Relaxed structures from a DFT study of a free-standing 1.11 nm thick (100) film of W (Im-3m); 7 atomic layers

They can include metastable forms, forms that only their symmetry keeps from distorting, and reference structures, such as a clean host or a free molecule. Many lattices were held, and may come from another functional.

A film (7 W atoms), relaxed in PBEsol:
7
Lattice="3.1728 0 0 0 3.1728 0 0 0 24.5" pbc="T T F"
W 0 0 7.695
W 1.586 1.586 9.086
W 0 0 10.688
W 1.586 1.586 12.25
W 0 0 13.812
W 1.586 1.586 15.414
W 0 0 16.805

A film (7 W atoms), relaxed in r2SCAN:
7
Lattice="3.1728 0 0 0 3.1728 0 0 0 24.5" pbc="T T F"
W 0 0 7.659
W 1.586 1.586 9.059
W 0 0 10.681
W 1.586 1.586 12.25
W 0 0 13.819
W 1.586 1.586 15.441
W 0 0 16.841

A film (7 W atoms, net moment 1.1 μB), relaxed in r2SCAN:
7
Lattice="3.1728 0 0 0 3.1728 0 0 0 24.5" pbc="T T F"
W 0 0 7.657
W 1.586 1.586 9.059
W 0 0 10.682
W 1.586 1.586 12.25
W 0 0 13.818
W 1.586 1.586 15.441
W 0 0 16.843
